Relaxed point defects in NaCd2GaTe4 (Pmn21)

Each is one defect in a periodic cell, named by the atoms that it adds and removes. Nearby atoms may have rearranged, and its site needn't be the most stable one. Unless it was free, the lattice is the bulk crystal's, which may come from another functional.

Cd in place of one Na atom (Cd13Ga6Na5Te24, charge +1), relaxed in r2SCAN:
48
Lattice="0 7.8206 -7.5308 9.5064 0 -7.5308 -9.5064 -7.8206 -7.5308" pbc="T T T"
Ga 0.011 -1.343 -18.846
Cd 2.312 2.597 -18.847
Te -2.155 -2.531 -17.991
Te 0.011 1.149 -18.012
Cd -2.346 -2.572 -15.152
Cd 2.364 -2.572 -15.155
Cd 0.001 -6.651 -15.096
Ga -4.814 1.342 -15.126
Ga 4.742 1.408 -15.084
Cd 7.069 5.191 -15.094
Na -0.078 1.296 -14.946
Te -4.729 -1.18 -14.333
Te -2.437 -5.316 -14.201
Te 2.585 2.561 -14.162
Te -2.727 2.587 -14.148
Te 0.009 -1.552 -13.947
Cd -7.139 -5.225 -11.3
Cd -2.28 -5.225 -11.31
Ga 0.003 -1.414 -11.32
Na -4.724 -1.177 -11.271
Na 4.747 -1.211 -11.32
Cd -2.339 2.578 -11.325
Cd 2.334 2.574 -11.336
Cd 7.169 2.596 -11.33
Na 4.747 6.587 -11.296
Te -0.005 1.133 -10.58
Te -7.328 -2.521 -10.466
Te -2.166 -2.546 -10.401
Te 2.174 -2.534 -10.408
Te -2.194 5.266 -10.392
Te 2.184 5.257 -10.391
Te -4.739 -6.244 -10.202
Te -4.769 1.626 -10.171
Te 4.768 1.598 -10.18
Cd -2.416 -2.562 -7.556
Cd 2.376 -2.579 -7.559
Ga 4.825 1.352 -7.579
Cd 2.446 5.21 -7.569
Na 0.082 1.234 -7.547
Te 4.752 -1.159 -6.8
Te -4.79 -1.146 -6.835
Te -7.06 -5.33 -6.683
Te -2.542 2.507 -6.631
Te 2.684 2.539 -6.6
Te 0.012 6.33 -6.461
Te -0.013 -1.55 -6.357
Ga -0.003 -1.462 -3.731
Te 0.009 1.13 -2.933

Cd in place of one Ga atom (Cd13Ga5Na6Te24, charge -1), relaxed in r2SCAN:
48
Lattice="0 7.8206 -7.5308 9.5064 0 -7.5308 -9.5064 -7.8206 -7.5308" pbc="T T T"
Ga 0.013 -1.414 -18.858
Cd 2.405 2.574 -18.824
Te 0.009 1.128 -18.138
Te -2.168 -2.568 -17.99
Cd -2.366 -2.591 -15.15
Cd 2.37 -2.597 -15.143
Na -0.02 1.276 -15.097
Ga -4.777 1.378 -15.06
Ga 4.736 1.368 -15.069
Cd 7.083 5.233 -15.096
Na -0.015 -6.599 -15.031
Te -4.741 -1.176 -14.347
Te -2.587 -5.261 -14.147
Te 0.001 -1.533 -14.117
Te -2.617 2.511 -14.106
Te 2.585 2.515 -14.119
Cd 7.172 2.568 -11.354
Cd -7.143 -5.25 -11.335
Cd -2.367 -5.242 -11.29
Cd 0.006 -1.377 -11.306
Na -4.736 -1.252 -11.314
Na 4.733 -1.155 -11.273
Cd -2.32 2.66 -11.261
Cd 2.305 2.654 -11.281
Na 4.776 6.585 -11.299
Te -7.315 -2.559 -10.457
Te -0.004 1.326 -10.447
Te -2.203 5.369 -10.397
Te 2.187 5.359 -10.4
Te -2.304 -2.632 -10.329
Te 2.326 -2.622 -10.344
Te -4.775 -6.298 -10.152
Te -4.708 1.52 -10.154
Te 4.746 1.643 -10.16
Cd 2.446 -2.643 -7.562
Cd 2.419 5.223 -7.567
Cd -2.483 -2.646 -7.548
Ga 4.772 1.407 -7.547
Na -0.002 1.178 -7.448
Te -4.799 -1.158 -6.765
Te 4.756 -1.13 -6.782
Te -6.935 -5.284 -6.627
Te -2.592 2.536 -6.649
Te 2.587 2.529 -6.641
Te -0.008 -1.663 -6.406
Te 0.006 6.217 -6.423
Ga -0.003 -1.392 -3.801
Te 0.003 1.15 -3.034

Ga in place of one Te atom (Cd12Ga7Na6Te23, charge +1), relaxed in r2SCAN:
48
Lattice="0 7.8206 -7.5308 9.5064 0 -7.5308 -9.5064 -7.8206 -7.5308" pbc="T T T"
Cd 2.437 1.879 -19.144
Ga 0.016 -1.497 -18.859
Te -0.021 1.071 -18.141
Te -2.181 -2.585 -17.945
Cd 2.337 -2.53 -15.28
Cd -2.581 -2.562 -15.13
Ga -4.77 1.389 -15.088
Na -0.001 1.488 -15.145
Cd 7.049 5.165 -15.085
Na -0.083 -6.668 -14.986
Ga 4.717 1.442 -15.02
Te -0.067 -1.413 -14.301
Te -2.618 -5.238 -14.17
Te -2.629 2.571 -14.157
Te -4.774 -1.075 -14.098
Te 2.581 2.519 -14.009
Ga 0.456 -1.168 -11.797
Cd -2.348 -5.203 -11.352
Cd -2.238 2.709 -11.362
Na 4.8 6.614 -11.369
Cd -7.124 -5.236 -11.346
Na 4.613 -1.358 -11.328
Cd 7.145 2.539 -11.314
Cd 2.372 2.727 -11.154
Na -4.355 -1.039 -10.896
Te -7.186 -2.486 -10.565
Te 0.023 1.192 -10.617
Te -2.188 5.358 -10.378
Te 2.227 5.407 -10.297
Te -4.711 -6.247 -10.173
Te -1.619 -2.645 -10.246
Te 4.734 1.474 -10.182
Te -4.76 1.984 -10.092
Ga 1.175 -2.481 -9.865
Na 0.011 1.182 -7.553
Ga 4.734 1.379 -7.555
Cd 2.366 -2.685 -7.492
Cd -2.392 -2.56 -7.451
Cd 2.456 5.253 -7.461
Te 4.699 -1.188 -6.861
Te -4.804 -1.144 -6.9
Te -6.973 -5.245 -6.765
Te 2.57 2.524 -6.655
Te -2.566 2.489 -6.628
Te -0.032 6.158 -6.402
Te 0.007 -1.566 -6.269
Ga 0.02 -1.32 -3.664
Te 0.024 1.221 -2.959

Ga in place of one Te atom (Cd12Ga7Na6Te23, charge +3), relaxed in r2SCAN:
48
Lattice="0 7.8206 -7.5308 9.5064 0 -7.5308 -9.5064 -7.8206 -7.5308" pbc="T T T"
Cd 2.465 1.964 -19.192
Ga 0.055 -1.409 -18.912
Te 0.015 1.196 -18.117
Te -2.139 -2.473 -17.996
Ga -4.585 1.412 -15.276
Cd -2.487 -2.617 -15.189
Cd 2.626 -2.468 -15.204
Na 0.117 -6.496 -15.14
Na 0.043 0.563 -15.058
Ga 4.755 1.53 -15.078
Cd 7.285 5.237 -15.122
Te -2.349 2.586 -14.371
Te -2.559 -5.305 -14.304
Te -4.651 -1.039 -14.304
Te 2.454 2.438 -14.18
Te 6.913 2.621 -14.155
Te 4.698 -0.962 -14.092
Cd 2.622 5.228 -13.784
Te 0.083 -2.179 -13.744
Na 4.978 6.72 -11.724
Ga -0.516 -1.058 -11.552
Cd -2.344 -5.184 -11.512
Cd -2.238 2.776 -11.504
Cd -7.092 -5.107 -11.405
Cd 2.413 2.584 -11.318
Cd 7.21 2.638 -11.322
Na -4.634 -0.947 -11.203
Na 4.583 -1.415 -10.839
Te -0.017 1.224 -10.557
Te 2.301 5.385 -10.632
Te -7.215 -2.404 -10.462
Te -2.078 5.371 -10.444
Te -4.687 -6.238 -10.34
Te -2.163 -2.549 -10.273
Te 4.793 1.575 -10.264
Te -4.703 1.971 -10.162
Ga 0.113 -4.107 -8.545
Cd 2.569 5.333 -7.675
Ga 4.717 1.474 -7.637
Na -0.007 1.31 -7.461
Cd -2.592 -2.415 -7.375
Te 4.74 -1.202 -7.362
Te -6.715 -5.208 -6.81
Te 2.596 2.654 -6.727
Te 0.013 -1.526 -6.477
Te 0.135 6.339 -6.476
Ga 0.038 -1.271 -3.847
Te 0.087 1.25 -3.104

Ga in place of one Te atom (Cd12Ga7Na6Te23, charge -1), relaxed in r2SCAN:
48
Lattice="0 7.8206 -7.5308 9.5064 0 -7.5308 -9.5064 -7.8206 -7.5308" pbc="T T T"
Ga -0.005 -1.492 -18.884
Cd 2.322 2.825 -18.804
Te 0.05 1.029 -18.213
Te -2.199 -2.63 -17.987
Cd 2.328 -2.581 -15.238
Cd -2.429 -2.495 -15.153
Na 0.095 1.549 -15.2
Ga -4.787 1.439 -15.062
Ga 4.759 1.415 -15.105
Cd 7.02 5.153 -15.023
Na -0.022 -6.585 -14.837
Te -0.002 -1.332 -14.201
Te -4.759 -1.105 -14.237
Te -2.606 2.564 -14.159
Te 2.708 2.714 -14.157
Te -2.625 -5.169 -14.142
Ga 0.583 -1.091 -11.612
Cd -7.214 -5.282 -11.339
Cd -2.258 -5.26 -11.291
Cd 7.107 2.482 -11.343
Cd -2.433 2.693 -11.309
Cd 2.356 2.737 -11.337
Na 4.354 -1.4 -11.25
Na 4.749 6.663 -11.193
Na -4.306 -1.436 -11.128
Te -0.023 1.336 -10.664
Te -7.248 -2.552 -10.548
Te -2.356 5.366 -10.323
Te 2.14 5.382 -10.306
Te -4.735 -6.147 -10.155
Te -1.459 -2.709 -10.234
Te -4.781 1.477 -10.216
Te 4.684 1.476 -10.182
Ga 1.495 -2.819 -10.138
Cd 2.374 -2.35 -7.761
Na 0.046 0.963 -7.642
Cd -2.425 -2.552 -7.501
Ga 4.766 1.401 -7.538
Cd 2.437 5.201 -7.488
Te -4.815 -1.149 -6.82
Te 4.74 -1.112 -6.707
Te -2.495 2.433 -6.663
Te 2.536 2.475 -6.655
Te -6.923 -5.211 -6.617
Te -0.028 6.167 -6.442
Te -0.022 -1.703 -6.197
Ga -0.11 -1.361 -3.63
Te -0.041 1.176 -2.871

Ga in place of one Te atom (Cd12Ga7Na6Te23, charge -3), relaxed in r2SCAN:
48
Lattice="0 7.8206 -7.5308 9.5064 0 -7.5308 -9.5064 -7.8206 -7.5308" pbc="T T T"
Ga -0.059 -1.397 -18.941
Cd 2.352 2.588 -18.88
Te -2.237 -2.535 -18.09
Te 0.042 1.103 -18.011
Cd -2.248 -1.575 -15.328
Cd 2.062 -2.37 -15.059
Ga 4.774 1.255 -15.082
Ga -4.78 1.388 -15.122
Na 0.101 -6.409 -15.039
Cd 6.937 5.134 -15.034
Na -0.025 0.703 -14.933
Te -4.954 -1.165 -14.483
Te 2.513 2.253 -14.18
Te -2.509 2.393 -14.161
Te -1.781 -4.352 -13.947
Ga -0.201 -2.104 -13.833
Ga -0.151 -1.492 -11.474
Na -4.735 -1.322 -11.455
Na 4.695 6.655 -11.45
Cd -7.171 -5.195 -11.422
Cd 7.093 2.528 -11.391
Cd -2.293 2.53 -11.303
Cd 2.441 2.499 -11.333
Cd -2.175 -5.014 -11.239
Na 4.634 -1.156 -11.072
Te 0.047 1.097 -10.582
Te -7.383 -2.516 -10.468
Te 2.042 -2.596 -10.353
Te -2.215 5.241 -10.398
Te 2.151 5.236 -10.447
Te -4.685 -6.17 -10.242
Te -4.744 1.482 -10.187
Te -2.256 -2.415 -10.117
Te 4.803 1.667 -10.055
Cd 2.194 5.136 -7.591
Cd 2.35 -2.881 -7.543
Na 0.177 1.125 -7.532
Cd -2.511 -2.674 -7.329
Ga 5.386 1.546 -7.208
Te 4.582 -1.337 -6.929
Te -4.861 -1.224 -6.683
Te -2.517 2.397 -6.715
Te 2.703 2.543 -6.659
Te -6.793 -5.11 -6.648
Te -0.143 6.367 -6.523
Te -0.014 -1.671 -6.369
Ga -0.025 -1.431 -3.768
Te -0.002 1.136 -3.042

Ga in place of one Te atom (Cd12Ga7Na6Te23, charge +2, atomic moments summing to 0.5 μB), relaxed in r2SCAN:
48
Lattice="0 7.8206 -7.5308 9.5064 0 -7.5308 -9.5064 -7.8206 -7.5308" pbc="T T T"
Cd 2.492 1.952 -19.17
Ga 0.099 -1.417 -18.944
Te 0.025 1.168 -18.134
Te -2.094 -2.482 -18.025
Cd -2.312 -2.597 -15.202
Cd 2.548 -2.475 -15.241
Ga -4.567 1.358 -15.227
Cd 7.283 5.233 -15.153
Na 0.116 -6.482 -15.127
Na 0.105 0.582 -15.052
Ga 4.744 1.508 -15.053
Te -2.552 -5.294 -14.264
Te -4.597 -1.117 -14.325
Te -2.345 2.518 -14.272
Te 4.646 -0.993 -14.082
Te 2.478 2.448 -14.138
Cd 2.563 5.244 -13.85
Te 0.117 -2.176 -13.728
Ga -1.098 -0.708 -11.89
Na 5.021 6.677 -11.777
Cd -2.385 -5.148 -11.458
Cd -7.027 -5.121 -11.397
Cd -2.118 2.765 -11.362
Cd 2.383 2.625 -11.274
Cd 7.236 2.636 -11.343
Na -4.519 -0.983 -11.222
Na 4.509 -1.346 -10.833
Te 2.311 5.433 -10.638
Te -7.152 -2.404 -10.513
Te 0.059 1.218 -10.478
Te -4.678 -6.329 -10.307
Te 4.808 1.634 -10.256
Te -2.094 -2.591 -10.197
Te -4.671 1.925 -10.139
Ga -0.038 -4.091 -8.579
Cd 2.598 5.317 -7.696
Ga 4.749 1.487 -7.636
Cd -2.695 -2.518 -7.37
Te 4.729 -1.197 -7.37
Na 0.005 1.299 -7.432
Te -6.697 -5.232 -6.799
Te 2.615 2.64 -6.722
Te -2.588 2.617 -6.636
Te -0.05 -1.547 -6.461
Te 0.153 6.32 -6.513
Ga 0.033 -1.259 -3.84
Te 0.112 1.267 -3.109
Te -2.126 -2.387 -2.929

Ga in place of one Te atom (Cd12Ga7Na6Te23, charge -2, atomic moments summing to 0.4 μB), relaxed in r2SCAN:
48
Lattice="0 7.8206 -7.5308 9.5064 0 -7.5308 -9.5064 -7.8206 -7.5308" pbc="T T T"
Ga -0.002 -1.382 -18.921
Cd 2.356 2.664 -18.898
Te 0.008 1.156 -18.114
Te -2.18 -2.514 -17.998
Cd -2.264 -2.202 -15.069
Cd 2.21 -2.165 -15.091
Ga 4.795 1.366 -15.089
Cd 7.097 5.264 -15.106
Na 0.037 0.712 -15.04
Ga -4.786 1.398 -15.037
Na 0.029 -6.283 -14.91
Te -4.859 -1.166 -14.354
Te -2.668 -5.068 -14.206
Te -2.465 2.373 -14.172
Te 2.544 2.406 -14.182
Ga -0.022 -2.079 -13.859
Ga 0.013 -1.487 -11.52
Cd -2.32 -5.14 -11.378
Cd -7.154 -5.229 -11.309
Na -4.682 -1.278 -11.305
Na 4.697 -1.241 -11.304
Cd -2.277 2.523 -11.33
Cd 2.313 2.536 -11.334
Cd 7.178 2.603 -11.293
Na 4.741 6.631 -11.258
Te -7.336 -2.517 -10.489
Te 0.02 1.087 -10.523
Te -2.198 5.248 -10.424
Te 2.165 5.248 -10.404
Te -2.13 -2.541 -10.285
Te 2.168 -2.539 -10.297
Te -4.73 -6.207 -10.16
Te -4.742 1.565 -10.188
Te 4.751 1.577 -10.164
Cd 2.33 5.202 -7.553
Cd -2.379 -2.731 -7.495
Cd 2.436 -2.694 -7.509
Na -0.041 1.151 -7.504
Ga 4.767 1.411 -7.511
Te -4.687 -1.162 -6.826
Te 4.745 -1.163 -6.766
Te -6.807 -5.024 -6.657
Te 2.521 2.504 -6.632
Te -2.574 2.578 -6.625
Te -0.03 6.409 -6.503
Te 0.031 -1.631 -6.355
Ga -0.009 -1.41 -3.749
Te 0.001 1.132 -2.953

Ga in place of one Cd atom (Cd11Ga7Na6Te24, charge -1), relaxed in r2SCAN:
48
Lattice="0 7.8206 -7.5308 9.5064 0 -7.5308 -9.5064 -7.8206 -7.5308" pbc="T T T"
Ga -0.161 -1.538 -18.839
Te 0.014 1.009 -18.332
Te -2.279 -2.728 -17.889
Na 0.044 1.156 -15.295
Ga 4.798 1.434 -15.209
Cd 2.347 -2.741 -15.134
Ga -4.768 1.436 -15.053
Cd 7.102 5.154 -15.098
Cd -2.456 -2.605 -15.04
Na 0.135 -6.576 -14.722
Te -4.78 -1.129 -14.266
Te -2.501 2.513 -14.263
Te 2.593 2.533 -14.252
Te -2.6 -5.3 -14.148
Te 0.005 -1.585 -13.953
Na 4.908 -1.179 -11.59
Cd 2.346 2.526 -11.397
Cd -2.391 2.646 -11.422
Cd -7.209 -5.285 -11.335
Cd -2.328 -5.305 -11.275
Ga 0.024 -1.316 -11.327
Cd 7.187 2.438 -11.296
Na -4.807 -1.165 -11.152
Na 4.758 6.591 -11.211
Ga 2.173 -4.755 -10.952
Te -0.086 1.241 -10.647
Te -7.421 -2.612 -10.427
Te -2.116 -2.558 -10.441
Te 2.188 5.212 -10.402
Te -2.192 5.301 -10.401
Te 2.321 -1.852 -10.25
Te -4.818 1.756 -10.265
Te -4.788 -6.235 -10.155
Te 4.734 1.516 -10.189
Cd -2.388 -2.608 -7.601
Na 0.043 1.139 -7.624
Ga 4.766 1.342 -7.556
Cd 2.433 5.181 -7.556
Cd 2.427 -2.541 -7.509
Te -4.788 -1.151 -7.05
Te 4.806 -1.175 -6.722
Te -2.536 2.467 -6.628
Te 2.581 2.477 -6.646
Te -0.003 6.121 -6.425
Te -6.768 -5.215 -6.342
Te -0.006 -1.596 -6.338
Ga 0.017 -1.421 -3.713
Te 0.027 1.087 -2.859

One interstitial Na atom (Cd24Ga12Na13Te48, charge +1), relaxed in r2SCAN:
97
Lattice="9.5064 7.8206 -7.5308 -9.5064 7.8206 -7.5308 0 15.6413 7.5308" pbc="T T T"
Ga 0.012 14.195 -11.261
Ga 0.009 22.105 -11.326
Te 0.01 16.77 -10.473
Te 0.012 24.617 -10.547
Te -2.169 13.074 -10.381
Te 2.201 13.077 -10.389
Na 0.015 19.383 -8.634
Cd 2.511 13.027 -7.562
Cd -7.067 13.117 -7.56
Cd 7.096 13.115 -7.564
Ga -4.677 17.086 -7.568
Ga 4.718 17.088 -7.564
Na 0.025 9.116 -7.499
Ga -4.768 9.246 -7.533
Ga 4.81 9.242 -7.525
Cd -2.474 13.028 -7.546
Cd -2.564 21.031 -7.461
Cd 2.59 21.03 -7.46
Na 0.023 24.703 -7.492
Na 0.022 16.454 -7.32
Te -4.732 14.566 -6.756
Te 4.76 14.567 -6.758
Te -2.48 18.253 -6.691
Te 2.515 18.253 -6.688
Te -6.925 10.429 -6.632
Te -2.595 10.359 -6.618
Te 2.636 10.364 -6.614
Te 6.97 10.427 -6.633
Te -2.566 26.027 -6.625
Te 2.603 26.031 -6.623
Te 0.013 21.873 -6.425
Te 0.018 29.74 -6.359
Te 0.017 13.705 -6.322
Ga 0.005 6.428 -3.776
Na -4.739 6.602 -3.76
Na 4.757 6.583 -3.772
Cd -7.142 10.387 -3.807
Cd -2.315 10.397 -3.787
Cd 2.33 10.393 -3.779
Cd 7.158 10.382 -3.805
Cd -7.13 18.235 -3.77
Cd -2.313 18.209 -3.81
Cd 2.335 18.205 -3.806
Cd 7.153 18.237 -3.759
Ga 0.009 22.031 -3.776
Cd -2.331 26.025 -3.778
Cd 2.357 26.025 -3.777
Ga 0.014 14.159 -3.739
Na -4.739 14.402 -3.72
Na 4.761 14.399 -3.718
Na -4.741 22.264 -3.636
Na 4.761 22.265 -3.637
Te 0.011 16.724 -3.073
Te 0.006 8.95 -2.983
Te 0.013 24.565 -3.026
Te -2.164 5.283 -2.87
Te 2.175 5.285 -2.866
Te -2.157 20.884 -2.876
Te 2.175 20.883 -2.879
Te -7.339 13.093 -2.825
Te -2.175 13.063 -2.828
Te 2.198 13.061 -2.821
Te 7.362 13.089 -2.823
Te -7.325 20.909 -2.847
Te 7.354 20.913 -2.843
Te -4.746 9.405 -2.65
Te 4.768 9.387 -2.655
Te -4.722 17.215 -2.643
Te 4.746 17.21 -2.641
Te -4.762 25.093 -2.626
Te 4.786 25.091 -2.62
Na 0.024 1.249 0.028
Cd -2.38 13.05 0.01
Cd 2.413 13.052 0.019
Na 0.006 16.882 -0.022
Ga -4.707 17.131 -0.01
Ga 4.74 17.132 -0.009
Cd -7.098 20.893 -0.001
Cd -2.389 20.936 -0.023
Cd 2.412 20.929 -0.025
Cd 7.136 20.893 0.002
Na 0.013 9.123 0.063
Te 4.784 22.344 0.729
Te -4.758 22.353 0.731
Te -4.639 14.615 0.837
Te 4.672 14.617 0.842
Te -2.628 10.388 0.928
Te 2.663 10.385 0.92
Te -2.539 18.256 0.901
Te 2.565 18.251 0.901
Te 0.013 6.282 1.122
Te 0.015 14.085 1.134
Te 0.012 21.945 1.124
Cd -2.308 18.238 3.746
Cd 2.326 18.239 3.748
Ga 0.014 14.228 3.761
Te 0.01 16.764 4.523

Na in place of one Cd atom (Cd23Ga12Na13Te48, charge -1), relaxed in r2SCAN:
96
Lattice="9.5064 7.8206 -7.5308 -9.5064 7.8206 -7.5308 0 15.6413 7.5308" pbc="T T T"
Ga -0.079 14.224 -11.285
Ga 0.029 22.082 -11.281
Te -0.133 16.686 -10.5
Te -0.028 24.632 -10.547
Te -2.217 13.01 -10.398
Te 2.146 13.11 -10.406
Ga -4.775 9.266 -7.605
Ga 4.755 9.253 -7.552
Cd -7.094 13.029 -7.573
Cd -2.425 13.05 -7.556
Cd 2.422 13.078 -7.57
Ga 4.817 17.051 -7.568
Cd -2.409 20.887 -7.58
Cd 2.414 20.91 -7.584
Na -0.009 9.057 -7.499
Cd 7.099 13.083 -7.544
Na 0.011 16.875 -7.496
Ga -4.756 17.058 -7.549
Na 0.011 24.691 -7.517
Te -4.76 14.526 -6.799
Te 4.756 14.519 -6.763
Te -6.925 10.366 -6.743
Te 2.625 18.213 -6.655
Te -2.576 26.017 -6.663
Te -2.591 10.374 -6.634
Te 2.579 10.391 -6.642
Te 6.918 10.39 -6.632
Te -2.587 18.211 -6.631
Te 2.588 26.027 -6.634
Te -0.002 14.054 -6.412
Te -0.005 21.88 -6.402
Te -0.01 29.68 -6.396
Ga 0.005 6.411 -3.789
Na -7.222 10.401 -3.779
Cd -2.322 10.378 -3.775
Cd 2.335 10.412 -3.797
Cd 7.159 10.382 -3.773
Ga 0.001 14.235 -3.787
Cd -7.182 18.226 -3.78
Cd -2.326 18.235 -3.793
Cd 2.342 18.232 -3.826
Cd 7.165 18.264 -3.773
Ga 0.004 22.056 -3.783
Na -4.752 22.203 -3.76
Cd -2.331 26.003 -3.818
Cd 2.339 26.07 -3.787
Na 4.77 6.621 -3.748
Na -4.758 6.655 -3.735
Na 4.764 14.435 -3.73
Na -4.739 14.453 -3.748
Na 4.747 22.253 -3.735
Te 0.029 8.939 -3.025
Te 0.01 16.773 -3.024
Te 0.017 24.584 -3.016
Te -2.172 5.277 -2.866
Te 2.184 5.288 -2.897
Te -2.161 13.088 -2.878
Te 2.177 13.099 -2.874
Te 7.341 13.093 -2.879
Te -7.341 20.917 -2.866
Te -2.162 20.912 -2.862
Te 2.172 20.906 -2.869
Te 7.329 20.948 -2.866
Te -7.311 13.223 -2.844
Te -4.737 25.001 -2.708
Te 4.755 25.065 -2.65
Te -4.675 9.43 -2.606
Te 4.724 9.426 -2.641
Te -4.746 17.267 -2.638
Te 4.744 17.25 -2.645
Na -0.002 1.216 0.037
Na -0.002 9.047 0.023
Cd -2.42 13.059 -0.037
Cd 2.416 13.059 -0.031
Na 0.001 16.882 0.021
Ga -4.748 17.057 -0.011
Ga 4.746 17.062 -0.02
Cd -7.087 20.897 -0.017
Cd -2.437 20.895 -0.019
Cd 2.414 20.883 -0.025
Cd 7.093 20.892 -0.024
Te 4.753 14.525 0.734
Te -4.759 22.367 0.734
Te 4.748 22.354 0.738
Te -4.739 14.534 0.767
Te -2.554 10.398 0.931
Te 2.58 10.383 0.906
Te -2.578 18.21 0.898
Te 2.58 18.207 0.904
Te 0.012 6.245 1.136
Te 0.002 14.063 1.11
Te -0.006 21.878 1.111
Ga 0.003 14.244 3.739
Cd -2.325 18.237 3.744
Cd 2.353 18.236 3.761
Te 0.006 16.774 4.508

One Na vacancy (Cd24Ga12Na11Te48, charge -1), relaxed in r2SCAN:
95
Lattice="9.5064 7.8206 -7.5308 -9.5064 7.8206 -7.5308 0 15.6413 7.5308" pbc="T T T"
Ga 0 14.255 -11.388
Ga 0.001 22.021 -11.337
Te 0.002 24.556 -10.56
Te 0 16.757 -10.507
Te -2.156 13.085 -10.426
Te 2.16 13.089 -10.428
Cd -2.426 13.044 -7.582
Cd 2.42 13.045 -7.584
Ga -4.764 17.03 -7.572
Ga 4.756 17.032 -7.574
Cd -2.418 20.853 -7.582
Cd 2.411 20.854 -7.586
Na -0.002 9.058 -7.492
Ga -4.835 9.238 -7.536
Ga 4.831 9.241 -7.535
Cd -7.111 12.923 -7.542
Cd 7.104 12.927 -7.54
Na 0 16.846 -7.493
Na -0.004 24.671 -7.514
Te -4.782 14.487 -6.817
Te 4.774 14.488 -6.818
Te -7.122 10.211 -6.747
Te 7.118 10.214 -6.747
Te -2.629 10.37 -6.642
Te 2.624 10.372 -6.643
Te -2.595 18.174 -6.633
Te 2.589 18.177 -6.632
Te -2.566 26.043 -6.633
Te 2.562 26.042 -6.634
Te -0.002 30.039 -6.476
Te -0.002 14.021 -6.415
Te -0.002 21.849 -6.418
Cd -7.202 10.365 -3.917
Cd 7.204 10.366 -3.916
Ga 0.001 6.377 -3.778
Na -4.744 6.588 -3.759
Na 4.756 6.59 -3.756
Cd -2.345 10.385 -3.802
Cd 2.347 10.385 -3.802
Ga 0.002 14.205 -3.789
Na -4.755 14.402 -3.763
Na 4.766 14.403 -3.764
Cd -7.173 18.225 -3.781
Cd -2.338 18.208 -3.79
Cd 2.344 18.209 -3.788
Cd 7.178 18.226 -3.782
Ga 0.003 22.032 -3.783
Cd -2.348 26.035 -3.784
Cd 2.352 26.037 -3.784
Na -4.759 22.228 -3.735
Na 4.77 22.232 -3.733
Te 0.001 8.929 -3.038
Te 0.002 16.743 -3.026
Te 0.002 24.568 -3.021
Te -2.174 5.241 -2.871
Te 2.179 5.243 -2.874
Te -7.335 13.045 -2.899
Te 7.339 13.043 -2.895
Te -2.17 13.071 -2.861
Te 2.178 13.074 -2.863
Te -2.168 20.888 -2.864
Te 2.176 20.891 -2.863
Te -7.342 20.895 -2.849
Te 7.345 20.893 -2.844
Te -4.779 9.417 -2.671
Te 4.778 9.417 -2.669
Te -4.754 17.213 -2.637
Te 4.758 17.214 -2.637
Te -4.77 25.05 -2.645
Te 4.77 25.052 -2.644
Na 0 9.022 0.01
Cd -2.414 13.062 -0.012
Cd 2.407 13.063 -0.013
Na -0.007 16.854 0.024
Ga -4.762 17.067 0
Ga 4.759 17.069 0
Cd -7.206 20.938 0.02
Cd -2.434 20.869 -0.007
Cd 2.43 20.871 -0.006
Cd 7.2 20.942 0.024
Te -4.775 14.517 0.744
Te 4.766 14.519 0.742
Te -4.778 22.325 0.728
Te 4.771 22.328 0.729
Te -2.587 10.368 0.894
Te 2.581 10.37 0.896
Te -2.581 18.184 0.927
Te 2.574 18.185 0.923
Te -0.002 6.215 1.102
Te -0.003 14.058 1.145
Te -0.003 21.869 1.117
Ga 0 14.271 3.791
Cd -2.249 18.161 3.794
Cd 2.253 18.161 3.791
Te 0.001 16.718 4.749
